Relaxed structures from a DFT study of a vacancy of Se in free-standing monolayer GeSe (puckered)

They can include metastable forms and reference structures, such as a clean host or a free molecule. Learned potentials proposed many of the starting structures, and made any amorphous part.

A slab (Ge50Se49, charge +2), relaxed in r2SCAN+rVV10:
99
Lattice="18.8253 0 0 0 23.1651 0 0 0 19" pbc="T T F"
Se 16.977 21.431 7.89
Ge 14.989 23.139 7.99
Se 16.994 2.827 8.061
Ge 15.066 4.565 8.096
Ge 18.82 4.635 8.108
Ge 0.056 18.372 8.118
Se 13.201 2.824 8.22
Ge 7.552 4.611 8.247
Ge 11.3 4.579 8.173
Ge 0.011 9.218 8.203
Ge 3.766 9.162 8.235
Ge 11.302 9.17 8.199
Ge 15.026 9.235 8.163
Ge 0.004 13.799 8.194
Ge 7.53 13.825 8.249
Ge 11.256 13.834 8.221
Ge 15.037 13.804 8.169
Ge 3.722 18.49 8.246
Ge 15.101 18.518 8.177
Ge 11.286 18.582 8.243
Se 13.142 21.421 8.222
Ge 11.225 23.158 8.155
Ge 7.466 0.03 8.294
Se 9.411 2.859 8.342
Ge 3.753 4.567 8.273
Se 9.415 7.414 8.324
Se 13.19 7.443 8.312
Se 16.921 7.519 8.276
Ge 7.509 9.113 8.254
Se 13.128 12.104 8.342
Se 16.932 12.079 8.325
Ge 3.794 13.809 8.252
Se 16.937 16.746 8.327
Ge 7.485 18.581 8.276
Se 1.811 2.833 8.352
Se 5.643 2.859 8.365
Se 5.607 7.35 8.377
Se 1.883 7.447 8.37
Se 1.9 12.087 8.365
Se 5.674 12.08 8.421
Se 9.396 12.082 8.417
Se 1.914 16.668 8.35
Se 5.619 16.819 8.421
Se 9.39 16.876 8.419
Se 13.2 16.855 8.382
Se 9.347 21.437 8.378
Ge 3.682 0.249 8.524
Se 5.479 21.576 8.532
Se 1.646 21.755 8.756
Ge 18.362 22.832 9.397
Ge 17.104 20.761 10.346
Ge 17.29 1.953 10.356
Se 15.217 0.512 10.471
Se 11.371 0.567 10.621
Se 11.347 5.111 10.642
Se 15.111 5.073 10.561
Se 18.725 5.182 10.58
Se 15.035 9.79 10.634
Se 15.04 14.398 10.632
Se 18.805 19.005 10.607
Se 15.173 19.292 10.647
Ge 13.278 2.29 10.674
Se 7.562 5.172 10.727
Ge 16.874 6.922 10.724
Se 7.521 9.675 10.721
Se 11.3 9.725 10.668
Se 3.762 9.752 10.69
Se 18.81 9.768 10.667
Se 3.771 14.406 10.718
Se 18.806 14.384 10.663
Se 7.537 14.476 10.699
Se 11.295 14.492 10.677
Se 3.708 19.102 10.727
Se 7.485 19.177 10.741
Se 11.346 19.201 10.699
Ge 13.167 20.996 10.707
Se 7.565 0.608 10.752
Ge 9.489 2.306 10.815
Ge 2.063 2.788 10.836
Se 3.663 5.022 10.794
Ge 13.24 6.823 10.768
Ge 1.793 6.867 10.823
Ge 5.672 6.853 10.823
Ge 9.495 6.887 10.793
Ge 1.876 11.492 10.826
Ge 13.153 11.503 10.804
Ge 16.924 11.509 10.792
Ge 1.872 16.1 10.821
Ge 16.925 16.101 10.804
Ge 13.202 16.169 10.829
Ge 9.396 20.899 10.849
Se 3.748 0.896 10.949
Ge 5.8 2.45 10.868
Ge 9.408 11.428 10.865
Ge 5.658 11.454 10.872
Ge 5.636 16.168 10.878
Ge 9.406 16.22 10.866
Ge 5.585 20.87 10.956
Ge 1.827 20.713 11.11

A slab (Ge50Se49, charge +2), relaxed in r2SCAN+rVV10:
99
Lattice="18.8253 0 0 0 23.1651 0 0 0 19" pbc="T T F"
Ge 0 22.916 7.855
Ge 0 4.684 8.304
Ge 3.779 0.11 8.434
Ge 15.047 0.109 8.436
Se 1.819 2.864 8.406
Se 17.006 2.865 8.406
Ge 3.787 4.587 8.401
Ge 15.039 4.588 8.403
Ge 7.57 4.651 8.416
Ge 11.256 4.651 8.417
Ge 3.781 9.209 8.433
Ge 15.045 9.209 8.433
Ge 7.544 23.134 8.405
Ge 11.283 23.134 8.406
Se 5.68 2.899 8.467
Se 13.146 2.9 8.47
Se 9.413 7.475 8.532
Ge 0 9.217 8.46
Ge 7.49 9.165 8.488
Ge 11.335 9.165 8.489
Ge 0 13.799 8.451
Ge 3.775 13.806 8.467
Ge 7.565 13.791 8.468
Ge 11.26 13.791 8.469
Ge 15.051 13.806 8.468
Ge 0 18.437 8.497
Ge 3.74 18.465 8.456
Ge 7.505 18.527 8.477
Ge 11.321 18.527 8.478
Ge 15.085 18.465 8.458
Se 9.413 2.9 8.561
Se 5.6 7.38 8.574
Se 13.225 7.38 8.575
Se 1.906 7.487 8.553
Se 16.92 7.486 8.554
Se 1.887 12.069 8.601
Se 5.675 12.09 8.618
Se 13.151 12.09 8.619
Se 16.939 12.07 8.601
Se 1.875 16.727 8.63
Se 16.951 16.727 8.631
Se 5.629 16.77 8.643
Se 9.413 16.834 8.647
Se 13.197 16.77 8.644
Se 9.413 21.385 8.57
Se 5.586 21.491 8.615
Se 13.24 21.491 8.617
Se 9.413 12.006 8.656
Se 1.843 21.556 8.671
Se 16.983 21.556 8.673
Se 0 5.235 10.792
Se 7.54 0.576 10.861
Se 11.286 0.576 10.862
Se 3.739 0.816 10.878
Se 15.086 0.816 10.88
Ge 2.059 2.697 10.864
Ge 16.766 2.696 10.864
Se 3.668 4.978 10.931
Se 15.158 4.978 10.933
Se 7.536 5.191 10.904
Se 11.29 5.191 10.906
Se 0 9.74 10.927
Se 3.777 9.773 10.898
Se 15.049 9.774 10.898
Se 0 14.379 10.917
Se 3.772 14.386 10.929
Se 7.548 14.434 10.917
Se 11.278 14.433 10.918
Se 15.054 14.386 10.93
Se 3.72 19.131 10.917
Se 15.107 19.13 10.92
Se 7.49 19.157 10.932
Se 11.335 19.156 10.933
Ge 9.413 2.294 11.028
Ge 5.76 2.394 10.952
Ge 13.065 2.393 10.955
Ge 5.627 6.831 11.011
Ge 13.199 6.831 11.012
Ge 1.894 6.901 11.003
Ge 16.932 6.902 11.004
Ge 9.413 6.956 11.006
Se 7.503 9.685 10.961
Se 11.323 9.686 10.962
Se 0 19.046 10.97
Ge 9.413 20.864 11.046
Ge 9.413 11.406 11.11
Ge 1.884 11.491 11.061
Ge 5.655 11.489 11.077
Ge 13.17 11.489 11.078
Ge 16.942 11.491 11.062
Ge 1.884 16.098 11.095
Ge 5.647 16.132 11.095
Ge 13.179 16.132 11.097
Ge 16.942 16.098 11.097
Ge 9.413 16.179 11.096
Ge 1.836 20.785 11.143
Ge 16.99 20.785 11.145
Ge 5.611 20.878 11.079
Ge 13.215 20.877 11.081

A slab (Ge50Se49, charge +2), relaxed in r2SCAN+rVV10:
99
Lattice="18.8253 0 0 0 23.1651 0 0 0 19" pbc="T T F"
Se 1.99 21.397 7.673
Ge 3.855 23.051 7.925
Ge 3.729 4.5 8.027
Ge 0.03 4.563 8.044
Ge 3.793 9.223 8.031
Ge 7.534 9.155 8.036
Se 1.83 2.732 8.056
Ge 7.52 4.549 8.082
Ge 11.297 4.558 8.149
Ge 11.328 9.089 8.095
Ge 15.071 9.134 8.102
Ge 18.812 9.199 8.084
Ge 3.771 13.839 8.059
Ge 18.822 13.839 8.099
Ge 7.554 13.866 8.073
Ge 11.295 13.872 8.128
Ge 15.048 13.85 8.136
Ge 7.597 23.119 8.127
Se 5.619 2.79 8.152
Ge 15.087 4.526 8.204
Se 5.638 7.44 8.178
Se 9.419 7.391 8.19
Se 1.901 7.507 8.174
Se 1.882 12.107 8.201
Se 5.675 12.133 8.19
Se 9.428 12.12 8.247
Se 16.939 12.119 8.243
Ge 7.519 18.613 8.233
Se 5.707 21.347 8.184
Ge 11.369 0.014 8.285
Se 9.414 2.829 8.257
Se 13.205 2.803 8.298
Se 17.018 2.795 8.293
Se 13.229 7.33 8.269
Se 16.953 7.42 8.28
Se 13.162 12.124 8.26
Se 5.57 16.939 8.339
Se 9.423 16.89 8.347
Ge 11.333 18.597 8.258
Ge 15.092 18.573 8.313
Ge 3.665 18.656 8.342
Se 16.966 16.832 8.432
Se 1.857 16.887 8.396
Se 13.216 16.851 8.388
Se 9.483 21.422 8.368
Ge 15.222 0.141 8.5
Ge 18.804 18.57 8.494
Se 13.345 21.55 8.542
Se 17.224 21.565 8.743
Ge 0.672 22.358 9.368
Ge 1.385 1.624 10.22
Se 3.596 0.461 10.396
Se 3.735 5.097 10.471
Se 7.487 5.121 10.54
Se 0.107 5.164 10.503
Se 7.534 9.739 10.498
Se 11.304 9.707 10.548
Se 0.017 9.781 10.546
Se 3.793 9.798 10.5
Se 15.063 9.77 10.547
Se 3.785 14.403 10.535
Se 7.513 14.485 10.537
Se 7.438 0.57 10.583
Ge 5.507 2.277 10.608
Se 11.277 5.15 10.621
Ge 5.596 6.846 10.642
Ge 1.951 6.918 10.627
Ge 5.678 11.51 10.645
Se 0.026 14.396 10.587
Se 15.048 14.387 10.613
Se 11.276 14.455 10.597
Se 11.252 0.618 10.733
Ge 9.321 2.318 10.742
Se 15.168 5.015 10.717
Ge 13.17 6.834 10.719
Ge 17.047 6.85 10.739
Ge 9.349 6.881 10.663
Ge 1.904 11.515 10.659
Ge 9.417 11.455 10.689
Ge 13.168 11.479 10.704
Ge 16.949 11.503 10.695
Se 7.462 19.192 10.697
Se 11.307 19.153 10.735
Ge 5.637 21.004 10.706
Ge 13.055 2.425 10.806
Ge 16.786 2.756 10.774
Ge 1.909 16.092 10.837
Ge 13.179 16.145 10.818
Ge 5.621 16.172 10.771
Ge 9.403 16.201 10.774
Se 15.063 19.101 10.808
Se 3.618 19.33 10.76
Ge 9.409 20.885 10.842
Se 15.108 0.855 10.908
Ge 16.939 16.074 10.863
Se 18.794 18.982 11.013
Ge 13.19 20.867 10.977
Ge 16.918 20.76 11.159
Ge 1.663 20.744 11.327

A slab (Ge50Se49, charge +2, net moment 2 μB), relaxed in r2SCAN+rVV10:
99
Lattice="18.8253 0 0 0 23.1651 0 0 0 19" pbc="T T F"
Se 1.961 21.444 7.649
Ge 3.864 23.054 7.9
Ge 3.731 4.504 8.013
Ge 0.028 4.565 8.025
Se 1.831 2.757 8.066
Ge 7.523 4.554 8.093
Se 1.896 7.539 8.135
Ge 7.542 9.214 8.085
Ge 18.804 9.238 8.112
Ge 3.79 9.266 8.062
Se 5.636 2.808 8.182
Ge 15.074 4.532 8.208
Ge 11.279 4.566 8.164
Se 9.421 7.444 8.209
Se 5.647 7.49 8.161
Ge 11.333 9.134 8.15
Ge 15.063 9.172 8.154
Ge 3.779 13.896 8.234
Ge 7.563 13.896 8.234
Se 5.727 21.329 8.244
Ge 7.599 23.081 8.193
Se 9.41 2.822 8.28
Se 13.183 2.821 8.319
Se 17 2.8 8.305
Se 13.225 7.364 8.298
Se 16.946 7.458 8.273
Se 9.436 12.142 8.349
Se 1.882 12.162 8.295
Se 5.674 12.165 8.283
Se 16.936 12.159 8.346
Ge 11.3 13.897 8.286
Ge 15.047 13.892 8.313
Ge 18.817 13.896 8.289
Ge 3.682 18.581 8.289
Se 13.17 12.153 8.363
Ge 7.525 18.571 8.382
Ge 11.392 23.127 8.365
Ge 15.262 0.063 8.541
Se 1.851 16.806 8.499
Se 13.21 16.833 8.546
Se 5.613 16.868 8.478
Se 9.439 16.856 8.509
Ge 15.091 18.549 8.5
Ge 11.326 18.576 8.456
Se 9.497 21.381 8.453
Se 16.949 16.79 8.57
Ge 18.812 18.534 8.558
Se 13.347 21.477 8.648
Se 17.223 21.513 8.881
Ge 0.723 22.356 9.44
Ge 1.39 1.631 10.254
Se 3.607 0.449 10.389
Se 3.743 5.146 10.462
Se 0.105 5.179 10.492
Se 7.434 0.566 10.637
Ge 5.484 2.262 10.635
Se 7.488 5.154 10.553
Se 11.262 5.168 10.638
Ge 1.94 6.941 10.577
Ge 5.603 6.887 10.614
Se 7.528 9.746 10.567
Se 11.308 9.711 10.619
Se 0.022 9.772 10.593
Se 3.782 9.781 10.553
Se 15.069 9.765 10.616
Se 15.159 5.039 10.722
Ge 13.164 6.848 10.742
Ge 9.351 6.909 10.673
Ge 17.045 6.867 10.725
Ge 1.902 11.511 10.736
Ge 5.666 11.506 10.724
Se 3.79 14.388 10.719
Se 7.527 14.446 10.712
Se 3.631 19.302 10.719
Se 11.253 0.626 10.794
Ge 9.312 2.319 10.764
Ge 13.058 2.441 10.824
Ge 16.781 2.773 10.779
Ge 9.421 11.457 10.782
Ge 13.175 11.476 10.797
Ge 16.952 11.495 10.782
Se 0.025 14.389 10.784
Se 11.283 14.429 10.767
Se 15.048 14.377 10.799
Se 7.467 19.186 10.828
Ge 5.605 20.977 10.759
Se 15.102 0.874 10.925
Ge 1.915 16.11 10.945
Ge 5.641 16.156 10.916
Ge 9.407 16.172 10.946
Se 11.302 19.15 10.918
Ge 9.397 20.886 10.946
Ge 13.175 16.131 10.989
Ge 16.939 16.081 11.011
Se 15.061 19.07 10.984
Se 18.805 18.947 11.091
Ge 13.202 20.856 11.104
Ge 16.949 20.715 11.291
Ge 1.687 20.734 11.351

A slab (Ge50Se49, charge +2), relaxed in r2SCAN+rVV10:
99
Lattice="18.8253 0 0 0 23.1651 0 0 0 19" pbc="T T F"
Ge 18.817 22.906 7.853
Ge 18.819 4.683 8.305
Ge 3.769 0.106 8.435
Ge 15.041 0.104 8.429
Se 1.817 2.868 8.395
Se 17 2.863 8.401
Ge 3.78 4.594 8.403
Ge 15.034 4.588 8.399
Ge 7.563 4.65 8.418
Ge 11.25 4.65 8.417
Ge 7.535 23.129 8.4
Ge 11.276 23.128 8.398
Se 5.67 2.9 8.465
Se 13.141 2.899 8.464
Se 9.405 7.471 8.543
Ge 3.775 9.208 8.455
Ge 7.483 9.161 8.507
Ge 11.327 9.162 8.505
Ge 15.037 9.211 8.453
Ge 18.819 9.219 8.482
Ge 3.77 13.801 8.495
Ge 7.559 13.783 8.493
Ge 11.251 13.782 8.491
Ge 15.041 13.8 8.493
Ge 18.819 13.795 8.477
Ge 18.819 18.423 8.504
Ge 3.734 18.453 8.467
Ge 7.497 18.52 8.486
Ge 11.313 18.521 8.486
Ge 15.078 18.453 8.465
Se 9.406 2.899 8.558
Se 5.592 7.376 8.591
Se 13.219 7.379 8.583
Se 1.897 7.487 8.569
Se 16.914 7.489 8.566
Se 1.881 12.066 8.627
Se 5.669 12.083 8.646
Se 13.142 12.082 8.645
Se 16.931 12.066 8.626
Se 1.869 16.713 8.647
Se 16.943 16.713 8.646
Se 9.405 21.38 8.565
Se 5.576 21.487 8.614
Se 13.234 21.485 8.611
Se 9.405 11.996 8.682
Se 5.624 16.761 8.659
Se 9.405 16.829 8.662
Se 13.187 16.762 8.656
Se 16.976 21.548 8.669
Se 1.834 21.551 8.674
Se 18.818 5.223 10.795
Se 7.531 0.574 10.856
Se 11.281 0.572 10.854
Se 3.731 0.814 10.879
Se 15.082 0.81 10.873
Ge 5.751 2.391 10.949
Ge 13.062 2.388 10.948
Ge 2.047 2.691 10.853
Ge 16.762 2.691 10.859
Se 3.658 4.967 10.935
Se 15.151 4.969 10.929
Se 7.528 5.181 10.909
Se 11.284 5.183 10.908
Se 3.769 9.764 10.922
Se 15.043 9.765 10.921
Se 7.542 14.431 10.94
Se 11.27 14.432 10.937
Se 18.818 14.375 10.944
Se 3.712 19.129 10.924
Se 15.1 19.13 10.922
Se 7.483 19.16 10.938
Se 11.328 19.16 10.937
Ge 9.408 2.289 11.024
Ge 5.621 6.821 11.026
Ge 13.191 6.825 11.019
Ge 1.885 6.89 11.016
Ge 9.406 6.945 11.015
Ge 16.925 6.89 11.012
Se 7.495 9.672 10.983
Se 11.317 9.67 10.981
Se 18.818 9.735 10.951
Se 3.766 14.383 10.955
Se 15.045 14.384 10.953
Se 18.818 19.043 10.974
Ge 9.405 20.869 11.043
Ge 9.407 11.39 11.135
Ge 1.876 11.485 11.087
Ge 5.648 11.477 11.104
Ge 13.162 11.477 11.104
Ge 16.935 11.486 11.086
Ge 1.877 16.096 11.115
Ge 5.641 16.131 11.114
Ge 13.17 16.131 11.111
Ge 16.934 16.096 11.114
Ge 9.406 16.178 11.112
Ge 1.827 20.782 11.147
Ge 16.984 20.783 11.144
Ge 5.602 20.879 11.08
Ge 13.209 20.88 11.077

A slab (Ge50Se49), relaxed in r2SCAN+rVV10:
99
Lattice="18.8253 0 0 0 23.1651 0 0 0 19" pbc="T T F"
Ge 0.212 22.846 7.746
Se 1.732 2.963 8.133
Se 1.96 21.093 8.142
Ge 18.767 4.746 8.185
Ge 3.697 22.997 8.216
Ge 15.208 0.038 8.441
Se 5.545 2.831 8.442
Ge 3.686 4.588 8.36
Ge 18.802 18.353 8.368
Ge 7.509 0 8.45
Ge 11.349 0.014 8.504
Se 17.016 2.933 8.52
Ge 7.493 4.538 8.469
Ge 11.304 4.547 8.522
Ge 15.054 4.602 8.479
Ge 18.802 9.3 8.549
Ge 3.807 18.409 8.459
Ge 15.083 18.497 8.509
Se 9.397 2.819 8.582
Se 13.218 2.835 8.606
Se 1.879 7.573 8.619
Ge 7.534 9.171 8.6
Ge 11.256 9.162 8.625
Ge 3.795 9.26 8.554
Ge 14.997 9.262 8.599
Ge 15.002 13.842 8.615
Ge 18.811 13.849 8.566
Ge 3.803 13.85 8.581
Ge 7.567 13.862 8.649
Se 1.914 16.679 8.598
Se 16.886 16.664 8.631
Ge 7.544 18.528 8.578
Ge 11.316 18.582 8.601
Se 5.64 21.402 8.556
Se 17.085 21.449 8.563
Se 9.422 21.465 8.63
Se 13.274 21.482 8.619
Se 9.387 7.409 8.732
Se 5.632 7.469 8.682
Se 13.161 7.465 8.719
Se 16.905 7.575 8.654
Se 1.895 12.135 8.705
Se 16.906 12.13 8.728
Ge 11.279 13.853 8.655
Se 5.708 16.735 8.731
Se 5.693 12.128 8.76
Se 9.421 12.115 8.818
Se 13.126 12.102 8.801
Se 9.442 16.842 8.785
Se 13.176 16.829 8.764
Ge 0.86 1.234 9.72
Se 3.212 0.57 10.598
Se 0.017 5.14 10.698
Ge 1.809 20.834 10.655
Se 3.679 5.053 10.833
Se 0.024 19.006 10.783
Se 7.365 0.601 10.886
Se 15.355 0.639 10.863
Ge 5.304 2.238 10.856
Ge 17.505 2.4 10.918
Se 7.448 5.01 10.945
Se 15.098 5.108 10.939
Se 3.712 19.149 10.882
Se 15.156 19.207 10.94
Se 11.344 0.575 10.955
Ge 9.366 2.26 11.04
Se 11.292 5.063 10.994
Ge 1.874 6.855 11.028
Se 3.765 9.799 11.017
Se 18.822 9.818 11.014
Se 0 14.454 11.009
Se 3.779 14.45 11.027
Se 7.5 19.218 11.004
Se 11.339 19.261 11.024
Ge 5.574 20.903 11.027
Ge 17.101 20.855 11.01
Ge 13.358 2.249 11.061
Ge 5.572 6.754 11.103
Ge 16.977 6.85 11.068
Se 7.515 9.739 11.059
Se 11.272 9.715 11.086
Se 15.045 9.787 11.065
Se 7.558 14.485 11.098
Se 11.298 14.506 11.096
Se 15.039 14.455 11.059
Ge 1.891 16.187 11.081
Ge 16.935 16.187 11.104
Ge 9.411 20.96 11.097
Ge 13.279 20.967 11.078
Ge 9.359 6.743 11.161
Ge 13.183 6.808 11.153
Ge 1.889 11.544 11.156
Ge 5.66 11.504 11.202
Ge 13.136 11.479 11.244
Ge 16.927 11.536 11.18
Ge 5.655 16.193 11.187
Ge 9.422 16.24 11.234
Ge 13.19 16.222 11.215
Ge 9.401 11.455 11.254

A slab (Ge50Se49), relaxed in r2SCAN+rVV10:
99
Lattice="18.8253 0 0 0 23.1651 0 0 0 19" pbc="T T F"
Se 2.056 21.381 7.506
Ge 3.81 23.088 7.994
Se 1.746 2.788 8.081
Ge 18.811 4.623 8.125
Ge 3.695 4.496 8.264
Ge 3.644 18.569 8.298
Se 5.61 2.829 8.414
Ge 7.535 4.553 8.418
Ge 3.801 9.249 8.428
Ge 18.817 9.294 8.447
Se 5.709 21.4 8.418
Ge 7.577 23.14 8.378
Ge 11.409 0.003 8.549
Se 9.438 2.82 8.547
Ge 11.358 4.519 8.472
Ge 15.101 4.546 8.457
Se 5.635 7.445 8.546
Se 1.887 7.561 8.517
Ge 7.545 9.148 8.459
Ge 11.283 9.152 8.507
Ge 15.023 9.252 8.499
Ge 3.796 13.89 8.503
Ge 7.542 13.899 8.53
Ge 18.81 13.891 8.539
Ge 7.499 18.588 8.545
Ge 15.33 0.005 8.637
Se 13.271 2.782 8.612
Se 17.05 2.851 8.553
Se 9.416 7.393 8.613
Se 13.191 7.451 8.631
Se 16.928 7.555 8.558
Se 1.889 12.169 8.619
Se 5.681 12.151 8.636
Ge 11.266 13.878 8.577
Ge 15.013 13.865 8.569
Se 1.849 16.746 8.639
Ge 15.058 18.512 8.622
Ge 11.307 18.58 8.604
Se 9.484 21.451 8.634
Se 9.399 12.142 8.693
Se 13.13 12.126 8.691
Se 16.918 12.152 8.667
Se 16.902 16.746 8.733
Se 5.616 16.876 8.683
Se 9.416 16.874 8.742
Ge 18.792 18.477 8.696
Se 13.348 21.486 8.747
Se 13.164 16.814 8.762
Se 17.231 21.359 8.81
Ge 0.775 22.036 9.379
Ge 1.009 1.313 9.934
Se 3.351 0.479 10.515
Se 0.056 5.134 10.614
Se 3.691 5.044 10.72
Se 3.566 19.348 10.703
Se 7.404 0.586 10.826
Ge 5.366 2.215 10.833
Se 7.479 5.055 10.884
Se 11.32 5.084 10.931
Se 15.133 5.122 10.901
Ge 1.909 6.855 10.929
Se 7.515 9.722 10.912
Se 0.015 9.815 10.909
Se 3.777 9.798 10.888
Ge 5.506 21.008 10.892
Se 11.352 0.604 10.991
Se 15.384 0.682 11.031
Ge 9.369 2.281 11.009
Ge 17.469 2.45 10.979
Ge 5.572 6.769 10.977
Ge 17.022 6.859 10.974
Se 11.273 9.733 10.96
Se 15.055 9.786 10.961
Se 0.014 14.447 11.003
Se 3.794 14.437 10.954
Se 15.017 14.401 11.028
Se 7.51 14.515 10.979
Se 11.255 14.466 11.031
Se 11.292 19.223 11.044
Se 7.427 19.263 10.974
Ge 13.344 2.287 11.088
Ge 9.39 6.786 11.059
Ge 13.206 6.831 11.074
Ge 1.904 11.544 11.058
Ge 5.669 11.502 11.072
Ge 9.385 11.458 11.12
Ge 13.145 11.489 11.129
Ge 16.941 11.528 11.105
Ge 1.917 16.181 11.095
Ge 5.62 16.237 11.116
Se 15.051 19.1 11.083
Ge 9.373 20.947 11.1
Ge 16.91 16.127 11.18
Ge 9.392 16.233 11.172
Ge 13.155 16.164 11.199
Se 18.771 18.887 11.202
Ge 13.218 20.912 11.192
Ge 16.981 20.714 11.254
Ge 1.629 20.764 11.494

A slab (Ge50Se49), relaxed in r2SCAN+rVV10:
99
Lattice="18.8253 0 0 0 23.1651 0 0 0 19" pbc="T T F"
Ge 0.002 4.551 8.092
Ge 3.76 4.57 8.239
Ge 15.064 4.574 8.236
Ge 0.001 9.249 8.238
Ge 0 18.478 8.228
Ge 3.78 23.105 8.204
Ge 15.048 23.105 8.203
Ge 0.001 0.166 8.276
Se 1.867 2.823 8.29
Se 16.956 2.827 8.278
Ge 7.528 4.577 8.262
Ge 11.297 4.578 8.261
Ge 3.782 9.23 8.251
Ge 7.534 9.194 8.279
Ge 11.291 9.194 8.279
Ge 15.044 9.231 8.25
Ge 0.001 13.871 8.276
Ge 3.779 13.871 8.286
Ge 7.533 13.885 8.31
Ge 11.293 13.885 8.31
Ge 15.047 13.871 8.285
Ge 3.741 18.533 8.312
Ge 7.532 18.531 8.328
Ge 11.295 18.531 8.328
Ge 15.085 18.532 8.311
Ge 7.522 23.112 8.274
Ge 11.306 23.112 8.274
Se 5.633 2.847 8.362
Se 9.413 2.847 8.384
Se 13.192 2.849 8.359
Se 1.888 7.52 8.359
Se 5.643 7.471 8.408
Se 9.413 7.459 8.421
Se 13.182 7.472 8.407
Se 16.938 7.52 8.359
Se 1.891 12.145 8.404
Se 5.663 12.143 8.431
Se 13.163 12.143 8.43
Se 16.935 12.145 8.403
Se 9.413 12.154 8.443
Se 1.891 16.764 8.42
Se 16.936 16.763 8.42
Se 5.65 21.365 8.397
Se 9.414 21.4 8.445
Se 13.178 21.366 8.398
Se 1.815 21.499 8.363
Se 17.011 21.499 8.362
Se 5.631 16.82 8.454
Se 9.413 16.794 8.46
Se 13.196 16.819 8.454
Ge 1.44 1.809 10.533
Ge 17.383 1.818 10.521
Se -0.001 5.148 10.548
Se 3.675 0.514 10.649
Se 15.154 0.519 10.647
Se 7.492 0.57 10.72
Se 11.336 0.572 10.719
Se 3.727 5.127 10.685
Se 7.516 5.135 10.722
Se 11.31 5.135 10.722
Se 15.098 5.127 10.684
Se 0 9.814 10.696
Se 3.765 9.803 10.707
Se 7.531 9.789 10.73
Se 11.294 9.79 10.73
Se 15.061 9.803 10.706
Se 0.001 14.443 10.733
Se 3.765 14.455 10.741
Se 15.061 14.455 10.741
Se 0.001 19.114 10.661
Ge 5.564 2.279 10.815
Ge 9.413 2.279 10.841
Ge 13.262 2.283 10.813
Ge 1.853 6.875 10.796
Ge 16.973 6.875 10.795
Se 7.523 14.479 10.763
Se 11.303 14.478 10.763
Se 7.519 19.115 10.781
Se 11.309 19.115 10.781
Se 3.713 19.153 10.762
Se 15.113 19.152 10.761
Ge 1.828 20.895 10.806
Ge 16.998 20.894 10.805
Ge 5.615 6.855 10.86
Ge 9.413 6.859 10.871
Ge 13.21 6.855 10.858
Ge 1.885 11.537 10.852
Ge 5.65 11.524 10.876
Ge 9.413 11.518 10.887
Ge 13.176 11.524 10.875
Ge 16.94 11.537 10.852
Ge 1.878 16.18 10.874
Ge 5.633 16.2 10.901
Ge 9.413 16.205 10.908
Ge 13.193 16.199 10.902
Ge 16.949 16.179 10.874
Ge 9.414 20.836 10.908
Ge 5.626 20.853 10.867
Ge 13.202 20.853 10.867

A slab (Ge50Se49, net moment 2 μB), relaxed in r2SCAN+rVV10:
99
Lattice="18.8253 0 0 0 23.1651 0 0 0 19" pbc="T T F"
Ge 0.036 4.623 8.107
Se 17.113 2.766 8.245
Ge 15.155 4.45 8.236
Ge 3.844 4.647 8.211
Ge 0.009 9.237 8.22
Ge 3.811 9.239 8.231
Ge 11.341 9.161 8.245
Ge 15.056 9.208 8.231
Ge 3.786 13.841 8.25
Ge 15.046 13.871 8.249
Se 1.931 2.939 8.281
Ge 11.369 4.51 8.27
Ge 7.578 4.556 8.266
Se 1.912 7.521 8.339
Se 16.95 7.505 8.348
Ge 7.592 9.201 8.252
Ge 0 13.857 8.253
Ge 7.536 13.864 8.259
Ge 11.29 13.884 8.262
Ge 0.005 18.461 8.285
Ge 3.711 18.519 8.298
Ge 7.483 18.545 8.289
Ge 11.261 18.545 8.299
Ge 15.05 18.525 8.341
Ge 7.487 23.145 8.308
Ge 11.283 23.093 8.303
Ge 15.053 23.09 8.331
Ge 3.699 0.098 8.355
Se 9.45 2.817 8.408
Se 13.249 2.76 8.401
Se 5.663 2.854 8.393
Se 9.458 7.443 8.386
Se 13.222 7.431 8.392
Se 5.688 7.495 8.366
Se 1.89 12.124 8.368
Se 5.674 12.111 8.382
Se 9.421 12.14 8.393
Se 13.163 12.148 8.387
Se 16.932 12.138 8.37
Se 1.883 16.728 8.41
Se 5.603 16.805 8.398
Se 9.368 16.814 8.405
Se 13.151 16.804 8.381
Se 16.929 16.768 8.404
Se 16.95 21.34 8.378
Se 9.363 21.398 8.436
Se 13.161 21.35 8.419
Se 5.547 21.469 8.448
Se 1.7 21.635 8.453
Ge 18.608 22.67 9.679
Ge 17.688 1.797 10.475
Se 0.028 5.179 10.581
Ge 1.742 2.438 10.709
Se 11.355 5.11 10.718
Se 15.153 5.07 10.671
Se 3.775 5.181 10.676
Se 7.56 5.165 10.715
Se 0.003 9.811 10.676
Se 3.784 9.801 10.69
Se 7.567 9.783 10.705
Se 11.321 9.783 10.693
Se 15.064 9.81 10.683
Se 3.775 14.408 10.708
Se 18.819 14.416 10.713
Se 7.511 14.465 10.711
Se 11.277 14.48 10.713
Se 15.039 14.454 10.704
Se 3.698 19.114 10.744
Se 7.461 19.113 10.747
Se 11.317 0.516 10.753
Se 15.168 0.466 10.754
Se 7.498 0.571 10.757
Se 3.65 0.68 10.784
Ge 13.264 6.804 10.842
Ge 1.894 6.916 10.788
Ge 5.675 6.906 10.822
Ge 9.476 6.86 10.843
Ge 16.963 6.873 10.79
Ge 1.893 11.531 10.821
Ge 5.678 11.517 10.835
Ge 9.443 11.516 10.841
Ge 13.182 11.531 10.836
Ge 16.943 11.538 10.821
Ge 5.62 16.18 10.847
Ge 13.166 16.207 10.83
Se 0.005 19.005 10.754
Se 15.021 19.021 10.808
Se 11.26 19.089 10.76
Ge 13.296 2.183 10.869
Ge 5.622 2.333 10.867
Ge 9.439 2.256 10.873
Ge 1.889 16.129 10.859
Ge 9.388 16.205 10.852
Ge 16.936 16.155 10.854
Ge 16.972 20.727 10.864
Ge 1.761 20.845 10.893
Ge 5.575 20.846 10.89
Ge 9.371 20.821 10.89
Ge 13.169 20.82 10.883
